Relaxed surfaces of MgHf14ScN8C8 (Pm)

Miller indices refer to the conventional cell with roughly a = 6.5 Å, b = 9.2 Å, c = 6.5 Å, beta = 90.1°. A slab's termination, or an adsorbate's site, needn't be the most stable one. Unless it was free, the lattice is the bulk crystal's, which may come from another functional.

A (010) slab (8 C, 14 Hf, 1 Mg, 8 N and 1 Sc atoms), relaxed in RPBE with the first 16 atoms held:
32
Lattice="6.5387 0 0 0.0084 6.5331 0 0 0 21.9797" pbc="T T F"
C 4.898 1.655 6.248
Hf 3.274 0.026 6.343
Mg 6.535 0.002 6.288
N 1.654 1.651 6.301
Sc 3.265 3.274 6.279
N 1.637 4.89 6.283
N 4.916 4.864 6.301
Hf 6.512 3.256 6.367
C 3.269 0 8.536
Hf 4.885 1.626 8.519
N 6.54 3.265 8.531
Hf 1.658 4.908 8.548
Hf 1.654 1.627 8.554
C 3.27 3.268 8.557
Hf 4.89 4.906 8.552
N 0.01 6.53 8.579
Hf 3.262 3.276 10.848
Hf 0.021 6.519 10.845
C 1.62 1.633 10.904
N 4.918 1.632 10.926
Hf 0.015 3.279 10.854
C 1.626 4.9 10.901
C 4.923 4.9 10.904
Hf 3.267 6.524 10.853
Hf 1.645 1.633 13.103
Hf 4.881 1.63 13.087
Hf 1.66 4.902 13.108
Hf 4.898 4.899 13.104
N 6.532 0.006 13.182
C 3.278 3.261 13.228
N 6.535 3.259 13.207
C 3.274 0.005 13.271

A (010) slab (8 C, 14 Hf, 1 Mg, 8 N and 1 Sc atoms), relaxed in RPBE with the first 16 atoms held:
32
Lattice="6.5387 0 0 0.0084 6.5331 0 0 0 21.9797" pbc="T T F"
C 3.277 0.006 6.209
N 6.534 0.007 6.297
C 3.281 3.26 6.251
N 6.537 3.259 6.273
Hf 1.65 1.633 6.383
Hf 4.883 1.63 6.402
Hf 1.662 4.902 6.381
Hf 4.899 4.899 6.383
C 1.615 1.635 8.605
N 4.932 1.634 8.605
Hf 0.012 3.274 8.605
Hf 3.268 3.271 8.605
C 1.619 4.898 8.605
C 4.929 4.898 8.605
Hf 0.017 6.524 8.605
Hf 3.274 6.529 8.605
Hf 1.655 1.628 10.923
C 3.271 3.269 10.916
Hf 1.656 4.911 10.926
Hf 4.891 4.906 10.923
N 0.01 6.532 10.868
C 3.272 0.003 10.97
Hf 4.892 1.622 10.956
N 6.539 3.264 10.994
Hf 3.276 0.026 13.145
Hf 6.513 3.256 13.129
Mg 6.537 0.001 13.193
N 1.656 1.65 13.181
C 4.899 1.654 13.234
Sc 3.266 3.274 13.198
N 1.638 4.892 13.198
N 4.916 4.865 13.181

A (010) slab with C added as an adsorbate (9 C, 14 Hf, 1 Mg, 8 N and 1 Sc atoms), relaxed in RPBE with the first 16 atoms held:
33
Lattice="0.0084 6.5331 0 -6.5387 0 0 0 0 21.9797" pbc="T T F"
C -3.262 0.006 6.209
N -0.005 0.007 6.297
C -3.258 3.26 6.251
N -0.001 3.259 6.273
Hf -4.889 1.633 6.383
Hf -1.655 1.63 6.402
Hf -4.876 4.902 6.381
Hf -1.64 4.899 6.383
C -4.924 1.635 8.605
N -1.607 1.634 8.605
Hf -6.527 3.274 8.605
Hf -3.271 3.271 8.605
C -4.919 4.898 8.605
C -1.61 4.898 8.605
Hf -6.522 6.524 8.605
Hf -3.265 6.529 8.605
Hf -4.88 1.63 10.926
Hf -1.645 1.623 10.896
C -3.264 3.262 10.945
Hf -4.877 4.901 10.877
Hf -1.657 4.906 10.923
N 0.008 6.529 10.894
N -6.529 3.285 10.984
C -3.274 6.528 10.962
C -1.581 1.58 13.123
Hf -6.507 3.348 13.14
N -4.928 1.665 13.188
Sc -3.324 3.313 13.207
N -4.911 4.895 13.234
N -1.631 4.89 13.192
Mg -6.477 6.476 13.166
Hf -3.337 6.5 13.16
C -1.774 1.735 14.411

A (010) slab with C added as an adsorbate (9 C, 14 Hf, 1 Mg, 8 N and 1 Sc atoms), relaxed in RPBE with the first 16 atoms held:
33
Lattice="0.0084 6.5331 0 -6.5387 0 0 0 0 21.9797" pbc="T T F"
C -1.641 1.655 6.248
Hf -3.264 0.026 6.343
Mg -0.004 0.002 6.288
N -4.885 1.651 6.301
Sc -3.274 3.274 6.279
N -4.902 4.89 6.283
N -1.623 4.864 6.301
Hf -0.026 3.256 6.367
C -3.27 0 8.536
Hf -1.654 1.626 8.519
N 0.001 3.265 8.531
Hf -4.881 4.908 8.548
Hf -4.884 1.627 8.554
C -3.269 3.268 8.557
Hf -1.649 4.906 8.552
N -6.529 6.53 8.579
C -4.932 1.621 10.902
N -1.605 1.617 10.922
Hf -6.527 3.278 10.876
Hf -3.275 3.274 10.867
C -4.924 4.911 10.902
C -1.607 4.915 10.903
Hf -6.521 6.522 10.853
Hf -3.27 6.527 10.867
C -3.267 3.267 12.991
N -0.008 0.005 13.203
Hf -4.91 1.613 13.151
Hf -1.655 1.621 13.152
N -0.006 3.259 13.187
Hf -4.888 4.913 13.159
Hf -1.626 4.921 13.15
C -3.268 0.004 13.259
C -3.269 3.246 14.357
